Relaxed structures: Pnma SrRuO3(010) on Pm-3m ScPt3(100)

1 cell of SrRuO3(010) on 2 of ScPt3(100), with [001] along [011]; the film is strained by +1.6% and +0.9% in the plane and −1.4% along its normal. The learned potential PET-MAD placed the film on the substrate, for up to three pairs of terminations. DFT then relaxed up to 6 Å on each side of the interface, with the rest of the substrate held and the rest of the film rigid, and the same atoms of each slab alone.

The interface (18 O, 18 Pt, 6 Ru, 6 Sc and 6 Sr atoms), relaxed in r2SCAN+rVV10:
54
Lattice="3.9734 3.9734 0 -3.9734 3.9734 0 0 0 35.84" pbc="T T F"
Pt 0 1.985 7.068
Pt -1.988 3.972 7.068
Pt 1.986 3.972 7.068
Pt 0 5.959 7.068
Sc -3.971 3.973 8.921
Sc 0.002 3.973 8.921
Pt -1.987 1.986 8.983
Pt 1.986 1.986 8.983
Pt 0 1.986 10.947
Pt -1.987 3.973 10.946
Pt 1.986 3.973 10.946
Pt 0 5.959 10.947
Pt 1.986 2.005 12.889
Sc 0 3.995 12.925
Sc 3.955 3.975 12.925
Pt 1.97 5.963 12.889
Pt -0.024 2.003 14.805
Pt -2 4.004 14.808
Pt 1.968 4.009 14.902
Pt -0.029 5.983 14.905
Pt 1.863 1.971 16.641
Pt -1.954 2.117 16.641
Sc 3.839 3.931 17.698
Sc 0.051 4.136 17.693
O 2.319 4.181 18.995
O -0.178 5.662 18.988
Ru 1.75 2.177 19.055
Ru -2.144 2.251 19.055
O -0.185 2.826 19.236
O -2.794 4.188 19.235
O 1.967 2.388 21.129
O 1.618 6.015 21.129
Sr -0.288 4.346 21.219
Sr 3.637 4.296 21.22
O -0.23 2.434 22.866
O -2.398 4.239 22.866
Ru 1.747 2.244 23.077
Ru -2.209 2.262 23.077
O 1.927 4.24 23.298
O -0.231 6.057 23.299
Sr -0.165 0.174 25.026
O 1.512 2.058 25.026
O -2.022 2.497 25.026
Sr -0.138 4.174 25.026
O 1.978 4.249 26.739
O -0.239 6.005 26.739
Ru -2.227 2.263 26.961
Ru 1.746 2.263 26.961
O -0.241 2.495 27.183
O -2.459 4.25 27.183
Sr -0.316 0.378 28.896
O 1.981 2.468 28.896
Sr -0.342 4.325 28.896
O 1.541 6.002 28.896

The strained slab of Pnma SrRuO3(010) alone (18 O, 6 Ru and 6 Sr atoms), relaxed in r2SCAN+rVV10:
30
Lattice="3.9734 3.9734 0 -3.9734 3.9734 0 0 0 23.04" pbc="T T F"
O 1.833 4.258 6.598
O -0.246 6.151 6.599
Ru 1.751 2.333 6.862
Ru 1.678 6.234 6.862
O -0.256 2.375 7.025
O -2.336 4.267 7.025
Sr -0.293 0.381 8.634
Sr -0.343 4.304 8.635
O 2.066 2.493 8.751
O 1.519 5.917 8.751
O -0.24 2.47 10.419
O -2.433 4.251 10.419
Ru -2.222 2.276 10.677
Ru 1.735 2.259 10.677
O 1.941 4.252 10.919
O -0.242 6.043 10.919
Sr -0.167 0.178 12.599
O 1.51 2.062 12.599
O -2.025 2.501 12.599
Sr -0.141 4.178 12.599
O 1.975 4.253 14.311
O -0.242 6.009 14.311
Ru -2.229 2.267 14.534
Ru 1.744 2.267 14.534
O -0.244 2.499 14.756
O -2.461 4.255 14.756
Sr -0.319 0.382 16.469
O 1.978 2.472 16.469
Sr -0.345 4.329 16.469
O 1.539 6.006 16.469

The interface (18 O, 18 Pt, 6 Ru, 6 Sc and 6 Sr atoms), relaxed in r2SCAN+rVV10:
54
Lattice="3.9734 3.9734 0 -3.9734 3.9734 0 0 0 35.84" pbc="T T F"
Sc 0 3.972 7.029
Sc 0 7.946 7.029
Pt 1.984 1.986 7.104
Pt 1.984 5.959 7.104
Pt 0.001 1.986 9.049
Pt -1.987 3.974 9.049
Pt 1.986 3.974 9.049
Pt 0.001 5.96 9.049
Pt -1.987 1.988 11.047
Pt 1.987 1.988 11.047
Sc -0.002 3.972 11.045
Sc 3.971 3.972 11.045
Pt -0.012 1.987 13.011
Pt -1.987 3.985 13.011
Pt 1.984 3.975 13.025
Pt -0.002 5.963 13.025
Pt -1.973 2.036 14.97
Pt 1.938 1.973 14.97
Sc 0.023 3.999 15.017
Sc 3.948 3.951 15.017
Pt 0.084 1.98 16.932
Pt -1.979 3.89 16.932
Pt 2.006 4.021 16.926
Pt -0.047 5.942 16.926
O -0.295 2.057 18.943
O -2.054 4.272 18.942
Ru 1.757 2.335 19.086
Ru 1.642 6.193 19.086
O 1.563 4.258 19.551
O -0.281 6.387 19.551
Sr -0.364 0.382 21.062
O 1.482 2.003 21.087
O -2 2.496 21.087
Sr -0.379 4.342 21.062
O 1.485 4.273 22.8
O -0.296 6.466 22.801
Ru 1.7 2.291 23.001
Ru 1.686 6.251 23
O -0.294 2.093 23.258
O -2.089 4.271 23.258
Sr -0.196 0.226 24.949
O 1.894 2.522 24.949
Sr -0.222 4.173 24.949
O 1.455 6.056 24.949
O -0.297 2.056 26.662
O -2.052 4.274 26.662
Ru -2.284 2.288 26.884
Ru 1.689 2.288 26.884
O 1.458 4.275 27.106
O -0.298 6.493 27.106
O 1.484 2.054 28.819
O -2.05 2.493 28.819
Sr -0.373 4.377 28.819
Sr 3.574 4.35 28.819
